Relaxed structures from a DFT study of interstitial H in amorphous In-Ga-Zn oxide (In:Ga:Zn = 2:2:1)

They can include metastable forms and reference structures, such as a clean host or a free molecule. Learned potentials proposed many of the starting structures, and made any amorphous part.

A periodic cell (Ga28HIn28O98Zn14, charge +1), relaxed in r2SCAN:
169
Lattice="13.0333 0 0 0 13.0333 0 0 0 13.0333" pbc="T T T"
Zn 0.715 2.302 0.024
O 0.573 0.353 0.135
O 11.349 2.55 0.203
O 1.698 6.348 0.222
O 8.104 11.329 0.305
O 5.363 9.671 0.432
Ga 4.519 0.082 0.497
O 10.63 5.595 0.49
In 11.736 12.386 0.457
In 6.965 2.583 0.619
O 2.246 3.444 0.661
Zn 3.362 10.219 0.739
O 6.355 0.645 0.928
Zn 12.687 9.514 1.081
Ga 6.697 10.672 1.265
In 8.584 5.874 1.389
O 3.333 1.088 1.595
H 11.924 5.381 1.615
Ga 2.937 6.375 1.597
O 11.829 7.843 1.627
In 5.593 8.027 1.802
O 3.517 8.073 1.848
O 12.902 11.223 1.842
O 10.729 0.416 2.008
Ga 11.451 2.16 2.035
Ga 3.444 3.014 1.987
O 7.579 4.031 1.973
O 4.057 4.984 2.008
O 5.334 11.724 2.014
In 1.455 0.191 2.088
O 7.396 9.227 2.225
O 0.247 2.082 2.32
O 2.619 11.244 2.3
O 12.424 5.293 2.473
O 6.623 6.391 2.465
O 5.295 2.758 2.559
Ga 5.812 4.716 2.689
O 10.368 3.323 2.939
Ga 0.163 7.141 2.908
O 0.989 8.886 2.904
In 6.519 0.198 3.005
O 1.832 6.306 3.101
O 9.601 6.284 3.111
O 8.11 11.714 3.244
O 8.249 1.259 3.315
Zn 10.576 7.933 3.323
Ga 1.071 10.709 3.319
Ga 9.517 12.938 3.322
Zn 8.5 3.108 3.462
Ga 10.883 5.007 3.484
Zn 2.81 8.403 3.738
O 4.86 9.232 3.729
Ga 8.217 9.928 3.747
O 2.744 3.164 3.76
O 10.033 9.651 3.825
In 4.116 11.191 3.819
O 0.831 12.482 3.984
Zn 0.751 3.089 4.06
O 12.133 7.321 4.414
Zn 4.609 2.636 4.465
O 5.266 4.629 4.513
In 2.912 5.199 4.588
O 5.265 12.753 4.57
O 2.331 10.306 4.822
O 10.555 12.582 4.811
Zn 12.476 0.222 5.004
O 12.464 2.152 5.053
O 8.024 3.86 5.165
O 3.504 7.182 5.181
In 5.703 8.072 5.173
Zn 10.994 10.604 5.165
O 10.922 4.885 5.295
O 7.395 9.419 5.309
O 0.818 4.752 5.362
Ga 6.574 4.801 5.823
In 12.395 6.203 6.095
O 6.796 6.599 6.058
O 5.09 2.105 6.173
Ga 9.514 4.163 6.172
O 12.655 10.187 6.212
Ga 1.473 10.512 6.488
In 5.819 0.212 6.555
O 3.163 4.524 6.559
O 7.841 0.677 6.763
Ga 12.024 2.342 6.809
O 9.838 10.847 6.883
In 9.807 12.956 6.902
O 11.858 0.469 7.051
O 4.251 11.981 7.109
O 10.274 2.839 7.247
Ga 1.422 4.537 7.221
In 2.988 7.495 7.217
O 10.097 8.219 7.221
O 5.12 8.392 7.157
In 8.281 9.359 7.204
O 1.401 12.09 7.442
O 8.836 5.162 7.538
O 1.092 6.463 7.503
O 5.976 4.569 7.59
O 2.552 9.482 7.604
In 4.119 3.108 7.708
O 0.132 3.292 7.862
In 11.421 9.743 7.89
O 11.51 5.949 7.986
In 4.671 10.181 8.048
O 2.686 1.652 8.143
Ga 2.914 12.89 8.082
In 6.138 6.744 8.156
Ga 9.688 6.696 8.191
O 6.856 10.478 8.298
Zn 12.884 12.654 8.522
Ga 7.749 1.152 8.614
O 7.957 7.674 8.685
O 5.984 0.654 8.77
O 4.098 6.639 8.81
O 9.364 0.403 8.951
O 2.177 4.302 9.01
In 9.739 3.903 9.078
O 7.896 2.888 9.272
Ga 6.489 4.022 9.316
O 11.706 11.302 9.312
In 12.829 6.681 9.443
O 12.268 8.645 9.412
In 1.213 2.509 9.596
O 4.909 3.203 9.629
O 3.494 12.404 9.818
Ga 3.005 5.683 9.875
O 9.72 5.889 9.935
O 0.378 0.693 9.987
O 4.652 9.802 10.068
Ga 7.272 10.456 10.094
Zn 10.177 12.211 10.149
O 6.5 5.653 10.231
O 9.11 10.585 10.346
Ga 5.201 12.991 10.309
O 1.694 6.914 10.39
O 10.59 3.061 10.729
Zn 3.018 10.488 10.78
In 8.367 7.111 10.904
In 12.487 10.063 10.908
O 1.231 11.021 10.94
O 6.59 11.955 10.966
O 7.192 8.896 11.215
O 2.321 1.942 11.351
O 12.175 6.266 11.413
In 1.812 12.948 11.413
In 4.136 2.854 11.507
O 3.409 4.89 11.474
O 0.432 3.778 11.684
In 5.116 8.61 11.67
O 5.014 0.99 11.841
O 10.591 0.03 11.851
Ga 10.141 1.773 11.989
In 11.475 4.416 12.022
Ga 1.633 7.772 12.031
Ga 6.034 5.508 12.104
O 2.988 8.985 12.189
O 9.807 8.021 12.276
In 9.277 9.985 12.331
O 8.354 1.691 12.389
Ga 1.834 4.705 12.425
O 0.016 8.564 12.4
Zn 7.561 12.944 12.376
O 5.697 3.78 12.578
O 7.786 5.915 12.556
O 11.297 10.518 12.641
O 3.408 11.911 12.646
O 5.116 6.902 12.8
Ga 11.414 7.249 12.837

A periodic cell (Ga28HIn28O98Zn14, charge +1), relaxed in HSE06:
169
Lattice="13.0333 0 0 0 13.0333 0 0 0 13.0333" pbc="T T T"
O 0.577 0.378 0.141
Zn 0.661 2.341 0.119
O 11.302 2.567 0.229
O 1.72 6.34 0.209
O 8.097 11.29 0.309
O 5.37 9.643 0.436
Ga 4.509 0.107 0.495
O 10.629 5.608 0.477
In 11.753 12.397 0.452
In 6.931 2.569 0.603
O 2.27 3.43 0.657
Zn 3.385 10.232 0.744
O 6.332 0.639 0.952
Zn 12.699 9.514 1.07
Ga 6.7 10.633 1.276
In 8.583 5.828 1.369
O 3.326 1.081 1.614
H 11.9 5.41 1.619
Ga 2.921 6.365 1.609
O 11.835 7.849 1.618
In 5.598 7.987 1.777
O 12.933 11.228 1.813
O 3.542 8.04 1.867
O 10.737 0.398 2.017
Ga 11.424 2.151 2.046
Ga 3.442 3.017 1.994
O 7.583 3.993 1.954
O 4.048 4.988 2.01
O 5.355 11.69 2.029
In 1.459 0.183 2.079
O 0.227 2.088 2.305
O 7.37 9.2 2.259
O 2.639 11.247 2.306
O 6.631 6.353 2.396
O 5.282 2.772 2.542
O 12.397 5.31 2.471
Ga 5.804 4.704 2.672
Ga 0.156 7.153 2.913
O 0.995 8.892 2.904
In 6.543 0.139 3.011
O 10.362 3.306 2.971
O 1.815 6.304 3.105
O 9.593 6.266 3.082
O 8.134 11.683 3.235
O 8.245 1.222 3.343
Zn 10.575 7.911 3.313
Ga 1.088 10.714 3.307
Ga 9.526 12.916 3.33
Zn 8.482 3.077 3.464
Ga 10.868 4.999 3.482
Zn 2.818 8.4 3.743
O 2.74 3.181 3.761
O 4.838 9.223 3.758
O 10.017 9.614 3.848
Ga 8.211 9.904 3.763
In 4.124 11.18 3.821
O 0.82 12.487 3.955
Zn 0.751 3.086 4.066
O 12.138 7.331 4.421
Zn 4.606 2.66 4.462
O 5.284 4.627 4.5
In 2.892 5.206 4.599
O 5.296 12.707 4.578
O 2.323 10.327 4.821
O 10.557 12.56 4.817
Zn 12.468 0.223 4.995
O 12.47 2.148 5.06
O 8.041 3.874 5.163
O 3.483 7.17 5.201
In 5.692 8.104 5.202
Zn 10.977 10.578 5.182
O 10.922 4.906 5.29
O 7.393 9.426 5.334
O 0.816 4.759 5.367
Ga 6.589 4.818 5.804
O 6.772 6.614 6.046
In 12.405 6.204 6.088
O 5.093 2.078 6.156
Ga 9.527 4.177 6.175
O 12.651 10.189 6.235
O 3.152 4.476 6.54
Ga 1.471 10.512 6.488
In 5.825 0.2 6.554
O 7.843 0.651 6.762
Ga 12.021 2.339 6.812
O 9.835 10.845 6.899
In 9.805 12.935 6.906
O 11.84 0.473 7.05
O 4.276 11.973 7.139
Ga 1.425 4.538 7.22
In 2.978 7.504 7.223
O 5.112 8.397 7.173
In 8.273 9.368 7.225
O 10.293 2.878 7.265
O 10.082 8.253 7.266
O 1.414 12.086 7.444
O 8.846 5.173 7.532
O 1.102 6.461 7.494
O 5.983 4.575 7.564
O 2.558 9.482 7.588
In 4.134 3.09 7.677
O 0.15 3.277 7.846
In 11.424 9.753 7.907
O 11.523 6.001 7.973
O 2.708 1.641 8.113
In 6.128 6.74 8.146
In 4.671 10.175 8.071
Ga 2.926 12.88 8.088
Ga 9.684 6.705 8.185
O 6.853 10.467 8.32
Zn 12.886 12.653 8.511
Ga 7.757 1.153 8.601
O 7.935 7.667 8.673
O 6.002 0.647 8.775
O 4.088 6.62 8.784
O 9.365 0.4 8.938
O 2.157 4.309 9.007
In 9.721 3.917 9.087
O 7.893 2.892 9.243
Ga 6.486 4.024 9.286
O 11.711 11.304 9.321
In 12.829 6.708 9.441
O 12.31 8.674 9.409
In 1.253 2.489 9.547
O 4.911 3.199 9.591
O 3.499 12.428 9.83
Ga 2.99 5.685 9.863
O 9.706 5.904 9.918
O 0.391 0.705 9.963
O 4.623 9.801 10.078
Ga 7.27 10.465 10.112
O 6.5 5.641 10.21
Zn 10.192 12.233 10.158
Ga 5.205 13.008 10.314
O 1.69 6.918 10.388
O 9.099 10.621 10.371
O 10.536 3.095 10.761
Zn 3.034 10.543 10.846
In 8.372 7.129 10.895
In 12.52 10.077 10.906
O 1.233 11.063 10.986
O 6.569 11.953 10.98
O 7.181 8.889 11.192
O 2.344 1.965 11.297
O 12.153 6.266 11.389
In 1.797 12.997 11.414
In 4.148 2.87 11.47
O 3.397 4.882 11.453
In 5.114 8.616 11.664
O 5.018 1.013 11.846
O 0.411 3.777 11.762
O 10.604 0.057 11.864
Ga 10.115 1.787 12.01
In 11.473 4.423 12.028
Ga 1.643 7.77 12.03
Ga 6.059 5.51 12.08
O 9.819 8.046 12.249
O 2.989 8.989 12.206
In 9.312 10.003 12.326
O 8.334 1.668 12.411
Ga 1.846 4.688 12.429
O 0.023 8.561 12.387
Zn 7.544 12.918 12.402
O 5.707 3.784 12.549
O 7.804 5.923 12.535
O 11.319 10.541 12.624
O 3.413 11.93 12.649
O 5.138 6.903 12.761
Ga 11.412 7.255 12.819

A periodic cell (Ga28HIn28O98Zn14, charge -1), relaxed in r2SCAN:
169
Lattice="13.0333 0 0 0 13.0333 0 0 0 13.0333" pbc="T T T"
O 0.535 0.315 0.082
O 11.317 2.483 0.124
O 1.81 6.353 0.129
Ga 11.127 7.061 0.088
Zn 0.84 2.314 0.242
H 0.272 4.072 0.164
O 8.15 11.341 0.318
In 7.05 2.653 0.394
O 2.559 3.409 0.43
In 11.698 12.29 0.424
Ga 4.497 0.066 0.454
O 10.367 5.39 0.5
O 5.488 9.75 0.545
O 6.355 0.757 0.833
Zn 3.44 10.192 0.793
Zn 12.879 9.363 1.146
In 8.485 5.853 1.428
Ga 3.11 6.369 1.425
Ga 6.83 10.809 1.489
O 3.291 1.036 1.587
O 11.871 7.715 1.679
O 3.588 8.098 1.821
O 12.912 11.172 1.802
Ga 11.386 2.097 1.947
In 5.671 8.094 1.883
In 1.422 0.066 2.025
O 10.643 0.356 1.955
Ga 3.466 2.962 1.988
O 7.488 3.953 1.975
O 4.139 4.934 1.988
O 5.339 11.869 2.027
O 0.208 2.022 2.191
O 7.466 9.201 2.281
O 2.626 11.2 2.326
O 6.62 6.377 2.51
Ga 5.829 4.668 2.737
O 5.221 2.6 2.779
O 12.638 5.056 2.777
O 10.315 3.252 2.885
Ga 0.179 6.896 2.938
O 0.972 8.85 2.887
In 6.207 0.599 2.972
O 1.976 6.355 2.969
O 9.649 6.269 3.083
O 8.025 11.621 3.141
Ga 10.924 4.946 3.344
Ga 1.063 10.659 3.345
Ga 9.382 12.882 3.255
O 8.141 1.215 3.354
Zn 10.644 7.888 3.436
Zn 8.479 3.057 3.484
O 2.618 3.229 3.647
Zn 2.789 8.354 3.665
O 4.911 9.261 3.745
Zn 0.516 3.457 3.798
Ga 8.266 9.892 3.811
In 4.138 11.206 3.828
O 10.076 9.619 3.891
O 0.773 12.443 3.952
O 5.251 4.644 4.521
In 2.91 5.26 4.499
O 12.243 7.385 4.469
O 5.249 12.764 4.604
Zn 4.287 2.754 4.681
O 10.482 12.575 4.739
Zn 12.411 0.316 4.846
O 2.336 10.303 4.833
O 12.447 2.245 4.892
O 7.998 3.882 5.165
O 10.899 4.927 5.224
O 3.51 7.219 5.183
In 5.696 8.091 5.223
Zn 11.021 10.631 5.201
O 0.849 4.884 5.307
O 7.429 9.391 5.365
Ga 6.52 4.76 5.868
Ga 9.51 4.237 6.137
In 12.386 6.196 6.131
O 6.733 6.567 6.099
O 5.087 2.125 6.241
O 12.669 10.167 6.244
O 3.203 4.263 6.311
Ga 1.478 10.538 6.489
In 5.827 0.234 6.568
Ga 12.024 2.414 6.655
O 7.858 0.697 6.762
O 11.856 0.529 6.91
O 9.878 10.859 6.914
In 9.818 12.974 6.855
Ga 1.517 4.549 7.076
O 4.25 12.011 7.145
O 10.289 2.893 7.191
In 2.953 7.561 7.216
O 10.088 8.221 7.228
O 5.121 8.439 7.192
In 8.295 9.401 7.276
O 1.389 12.124 7.406
O 8.85 5.195 7.547
O 1.159 6.433 7.474
O 2.559 9.539 7.631
O 0.154 3.37 7.682
O 5.947 4.543 7.65
In 4.092 3.102 7.816
In 11.466 9.669 7.925
O 11.513 5.939 8.044
In 4.66 10.217 8.1
Ga 2.888 12.916 8.083
O 2.628 1.658 8.166
In 6.119 6.742 8.188
Ga 9.69 6.724 8.232
O 6.851 10.539 8.294
Zn 12.825 12.676 8.415
Ga 7.802 1.176 8.613
O 7.944 7.679 8.716
O 6.037 0.68 8.769
O 2.403 4.264 8.789
O 4.077 6.669 8.775
O 9.424 0.421 8.929
In 9.796 3.939 9.051
O 7.937 2.92 9.268
O 11.745 11.263 9.284
Ga 6.46 3.976 9.381
In 1.063 2.675 9.498
O 12.185 8.524 9.496
O 4.929 3.088 9.745
In 12.741 6.497 9.69
O 0.228 0.81 9.831
Ga 2.912 5.719 9.789
O 3.486 12.508 9.834
O 9.739 5.933 9.975
O 4.828 9.958 10.144
Ga 7.145 10.5 10.123
Zn 10.179 12.136 10.098
O 6.454 5.649 10.236
Ga 5.193 0.086 10.309
O 1.685 7.027 10.315
O 9.015 10.594 10.327
O 10.671 3.115 10.694
O 0.415 4.413 10.735
O 1.287 11.099 10.752
In 12.59 10.021 10.903
Zn 3.154 10.692 10.945
In 8.322 7.06 10.968
O 6.565 12.058 10.988
O 7.205 8.895 11.237
In 1.613 0.022 11.255
O 2.003 2.083 11.354
O 3.293 4.926 11.383
In 3.921 2.907 11.606
O 12.116 6.393 11.737
O 4.816 1.045 11.842
Ga 10.194 1.747 11.845
In 5.18 8.685 11.777
O 10.6 13.024 11.788
Ga 1.758 7.813 11.992
In 11.612 4.383 12.103
Ga 5.898 5.524 12.094
O 8.389 1.684 12.223
O 3.118 9.04 12.158
Ga 1.614 4.71 12.27
In 9.244 9.953 12.297
O 0.31 8.782 12.425
Zn 7.615 12.927 12.397
O 9.607 7.955 12.521
O 11.264 10.46 12.545
O 5.618 3.79 12.556
O 7.643 5.883 12.586
O 3.394 11.86 12.664
O 5.002 6.905 12.838

A periodic cell (Ga28HIn28O98Zn14, charge -1), relaxed in HSE06:
169
Lattice="13.0333 0 0 0 13.0333 0 0 0 13.0333" pbc="T T T"
O 0.543 0.336 0.077
O 11.275 2.499 0.147
O 1.822 6.336 0.118
Ga 11.126 7.063 0.08
H 0.253 4.07 0.17
Zn 0.838 2.324 0.274
O 8.133 11.311 0.324
Ga 4.488 0.107 0.438
In 7.015 2.633 0.366
O 2.545 3.408 0.417
In 11.717 12.305 0.424
O 10.369 5.397 0.485
O 5.496 9.732 0.559
O 6.321 0.754 0.841
Zn 3.482 10.23 0.794
Zn 12.916 9.353 1.153
In 8.491 5.793 1.412
Ga 3.085 6.321 1.445
Ga 6.833 10.785 1.517
O 3.271 1.042 1.579
O 11.884 7.706 1.673
O 3.628 8.015 1.84
In 5.686 8.049 1.846
O 12.952 11.181 1.771
O 4.147 4.896 1.944
In 1.419 0.054 2.016
O 10.647 0.343 1.963
Ga 11.371 2.091 1.956
Ga 3.451 2.965 1.985
O 7.476 3.906 1.955
O 5.364 11.852 2.062
O 0.189 2.006 2.201
O 7.44 9.176 2.314
O 2.65 11.209 2.335
O 6.631 6.333 2.447
Ga 5.823 4.646 2.717
O 5.201 2.575 2.788
O 12.62 5.043 2.79
O 10.307 3.238 2.91
Ga 0.169 6.874 2.94
O 0.992 8.856 2.892
In 6.19 0.591 2.979
O 1.958 6.329 2.974
O 9.647 6.246 3.06
O 8.056 11.585 3.137
Ga 1.091 10.665 3.343
Ga 9.382 12.865 3.259
O 8.123 1.181 3.359
Ga 10.914 4.932 3.365
Zn 10.646 7.862 3.431
Zn 8.463 3.026 3.488
O 2.611 3.253 3.639
Zn 2.81 8.347 3.654
Zn 0.511 3.447 3.808
O 4.881 9.251 3.757
Ga 8.267 9.869 3.824
In 4.152 11.201 3.836
O 10.067 9.58 3.919
O 0.757 12.444 3.929
O 5.257 4.641 4.501
In 2.882 5.265 4.523
O 12.249 7.372 4.468
O 5.253 12.751 4.618
Zn 4.283 2.768 4.679
O 10.477 12.564 4.745
Zn 12.401 0.324 4.842
O 2.335 10.336 4.841
O 12.441 2.248 4.914
O 8.008 3.892 5.166
O 10.893 4.947 5.238
O 3.496 7.209 5.191
In 5.684 8.118 5.234
Zn 11.006 10.614 5.218
O 0.843 4.882 5.317
O 7.424 9.396 5.381
Ga 6.524 4.778 5.844
Ga 9.513 4.244 6.148
In 12.399 6.198 6.133
O 6.71 6.582 6.078
O 5.069 2.114 6.243
O 3.192 4.242 6.302
O 12.666 10.169 6.267
Ga 1.478 10.542 6.495
In 5.821 0.242 6.573
Ga 12.019 2.414 6.674
O 7.853 0.681 6.763
O 11.831 0.536 6.916
O 9.871 10.859 6.927
In 9.807 12.957 6.858
Ga 1.516 4.55 7.081
O 10.301 2.927 7.219
In 2.953 7.569 7.212
O 5.117 8.448 7.194
O 4.271 12.013 7.182
O 10.084 8.252 7.264
In 8.29 9.401 7.28
O 1.398 12.122 7.419
O 1.179 6.435 7.453
O 5.952 4.558 7.622
O 8.863 5.208 7.55
O 2.566 9.538 7.617
O 0.16 3.368 7.685
In 4.083 3.098 7.803
In 11.469 9.683 7.942
O 11.538 5.995 8.044
In 4.663 10.212 8.113
Ga 2.894 12.92 8.091
O 2.629 1.66 8.156
In 6.117 6.746 8.171
Ga 9.693 6.736 8.227
O 6.855 10.517 8.316
Zn 12.825 12.687 8.407
Ga 7.802 1.177 8.605
O 7.931 7.678 8.697
O 6.046 0.673 8.777
O 2.404 4.271 8.782
O 4.074 6.666 8.753
O 9.413 0.409 8.918
In 9.772 3.954 9.07
O 7.929 2.924 9.247
Ga 6.458 3.986 9.346
O 11.756 11.271 9.291
In 1.074 2.689 9.492
O 12.207 8.553 9.505
O 4.93 3.102 9.71
In 12.731 6.531 9.706
O 0.225 0.839 9.815
Ga 2.911 5.728 9.775
O 3.473 12.532 9.847
O 9.733 5.954 9.961
O 4.769 9.948 10.142
Ga 7.178 10.509 10.13
Zn 10.204 12.163 10.11
O 6.468 5.647 10.208
Ga 5.187 0.085 10.308
O 1.68 7.02 10.325
O 9.029 10.626 10.361
O 10.624 3.142 10.724
O 0.415 4.401 10.744
O 1.274 11.131 10.806
In 12.6 10.031 10.916
In 8.332 7.083 10.96
Zn 3.137 10.709 10.968
O 6.545 12.043 10.989
In 1.587 0.058 11.233
O 7.2 8.901 11.211
O 2.033 2.089 11.322
O 3.292 4.925 11.361
In 3.933 2.924 11.568
O 12.1 6.381 11.726
O 10.623 0.02 11.8
O 4.834 1.075 11.829
In 5.181 8.714 11.768
Ga 10.169 1.761 11.87
Ga 1.771 7.813 12.002
In 11.618 4.378 12.112
Ga 5.94 5.533 12.063
O 8.368 1.658 12.238
Ga 1.623 4.701 12.246
O 3.118 9.044 12.19
In 9.272 9.972 12.308
O 0.312 8.772 12.419
Zn 7.587 12.9 12.411
O 5.634 3.801 12.514
O 9.632 7.982 12.489
O 11.277 10.491 12.538
O 7.68 5.884 12.561
O 3.434 11.873 12.67
O 5.061 6.927 12.783

A periodic cell (Ga28HIn28O98Zn14, charge +1), relaxed in r2SCAN:
169
Lattice="13.0333 0 0 0 13.0333 0 0 0 13.0333" pbc="T T T"
O 0.566 0.249 0.052
O 11.236 2.497 0.105
In 7.153 2.664 0.286
O 1.755 6.337 0.269
O 8.103 11.338 0.282
Ga 4.567 0.157 0.423
In 11.72 12.299 0.446
O 10.485 5.492 0.479
O 5.416 9.768 0.524
Zn 3.425 10.351 0.685
O 6.409 0.806 0.818
O 2.045 3.48 0.804
Zn 12.84 9.361 1.174
In 8.551 5.828 1.404
Ga 6.776 10.803 1.44
O 3.327 1.131 1.524
Ga 3.044 6.258 1.596
O 11.93 7.667 1.675
O 4.175 4.808 1.785
In 5.691 8.024 1.773
O 12.887 11.134 1.846
O 10.572 0.338 1.901
Ga 11.286 2.072 1.907
O 7.528 3.917 1.909
O 3.656 7.914 1.92
In 1.464 0.117 1.985
Ga 3.415 2.998 1.975
O 5.338 11.918 1.98
O 0.092 1.917 2.138
O 7.433 9.201 2.222
O 2.627 11.248 2.276
O 6.636 6.31 2.445
Ga 5.827 4.617 2.671
O 5.251 2.61 2.768
In 6.298 0.585 2.935
O 10.334 3.264 2.913
O 12.69 5.03 2.858
O 1.048 8.829 2.879
Ga 0.218 6.917 2.986
O 1.972 6.235 3.134
O 9.674 6.264 3.065
O 8.007 11.643 3.121
Zn 10.642 7.917 3.323
Ga 1.083 10.685 3.318
Ga 9.396 12.87 3.267
O 8.187 1.22 3.427
Zn 8.477 3.07 3.45
Zn 0.604 3.323 3.408
Ga 10.954 4.957 3.375
O 2.632 3.27 3.715
Zn 2.852 8.407 3.701
O 4.855 9.331 3.733
Ga 8.255 9.901 3.743
O 10.068 9.642 3.828
In 4.129 11.285 3.8
O 0.812 12.512 3.908
O 12.213 7.455 4.446
Zn 4.394 2.629 4.547
O 5.169 4.685 4.484
O 5.202 12.896 4.55
In 2.964 5.245 4.676
O 10.549 12.617 4.722
O 2.339 10.371 4.811
Zn 12.517 0.436 4.858
O 12.659 2.411 4.985
O 7.959 3.934 5.1
Zn 11.063 10.661 5.109
O 10.865 5.002 5.245
In 5.646 8.163 5.197
H 0.092 4.234 5.325
O 3.463 7.258 5.261
O 7.411 9.428 5.299
O 0.599 5.019 5.609
Ga 6.514 4.867 5.776
O 6.738 6.659 6.032
Ga 9.469 4.24 6.093
O 5.012 2.18 6.224
In 12.087 6.495 6.224
O 12.687 10.219 6.198
In 5.838 0.306 6.524
Ga 1.495 10.601 6.468
O 2.983 4.558 6.608
O 7.867 0.727 6.729
Ga 12.05 2.431 6.727
O 9.877 10.845 6.85
In 9.836 12.991 6.814
O 11.892 0.556 6.911
O 10.276 2.888 7.119
O 10.258 8.118 7.116
In 8.346 9.358 7.146
O 4.279 12.06 7.078
O 5.092 8.456 7.188
In 2.934 7.606 7.296
Ga 1.294 4.711 7.405
O 1.421 12.208 7.364
O 5.939 4.635 7.545
O 8.829 5.204 7.51
O 1.009 6.625 7.633
In 4.051 3.207 7.737
O 2.548 9.608 7.651
O 0.095 3.323 7.906
In 11.467 9.756 7.867
In 4.723 10.282 8.035
O 11.478 5.859 8.127
Ga 2.93 12.959 8.063
Ga 9.651 6.729 8.233
In 6.119 6.811 8.152
O 2.704 1.712 8.264
O 6.905 10.493 8.261
Zn 12.885 12.722 8.44
Ga 7.806 1.192 8.584
O 7.999 7.753 8.591
O 6.045 0.672 8.753
O 4.064 6.63 8.801
O 9.422 0.41 8.888
In 9.838 3.953 8.982
O 2.1 4.38 9.113
O 7.953 2.948 9.191
Ga 6.541 4.078 9.239
O 11.775 11.318 9.244
O 12.106 8.626 9.476
O 4.945 3.293 9.592
In 12.802 6.712 9.566
In 1.154 2.547 9.66
O 3.525 12.355 9.758
O 0.407 0.68 9.957
Ga 2.992 5.749 9.952
O 9.663 5.912 9.957
O 4.6 9.697 10.003
Ga 7.351 10.436 10.038
Zn 10.212 12.166 10.066
O 6.514 5.721 10.167
Ga 5.229 12.954 10.245
O 9.17 10.544 10.328
O 1.702 6.994 10.465
O 10.689 3.062 10.603
Zn 2.908 10.295 10.557
O 1.231 10.984 10.833
In 12.466 10.053 10.935
O 6.58 11.882 10.92
In 8.361 7.075 11
O 7.231 8.894 11.193
In 1.861 12.897 11.348
O 2.305 1.935 11.416
In 4.133 2.84 11.409
O 3.375 4.871 11.524
O 12.16 6.252 11.525
O 5.049 0.996 11.737
O 0.405 3.75 11.669
In 5.166 8.756 11.734
Ga 10.209 1.699 11.766
O 10.684 13.004 11.754
Ga 5.977 5.533 12.042
O 8.396 1.619 12.084
In 11.439 4.375 12.055
Ga 1.687 7.802 12.134
O 3.029 9.046 12.236
In 9.251 9.952 12.342
Zn 7.556 12.899 12.317
O 5.701 3.778 12.446
O 9.742 7.969 12.436
O 0.077 8.599 12.431
Ga 1.782 4.678 12.475
O 7.74 5.791 12.553
O 11.258 10.466 12.624
O 3.419 12.002 12.632
O 5.16 6.972 12.755
Zn 0.699 2.223 13.018
Ga 11.338 7.128 12.974
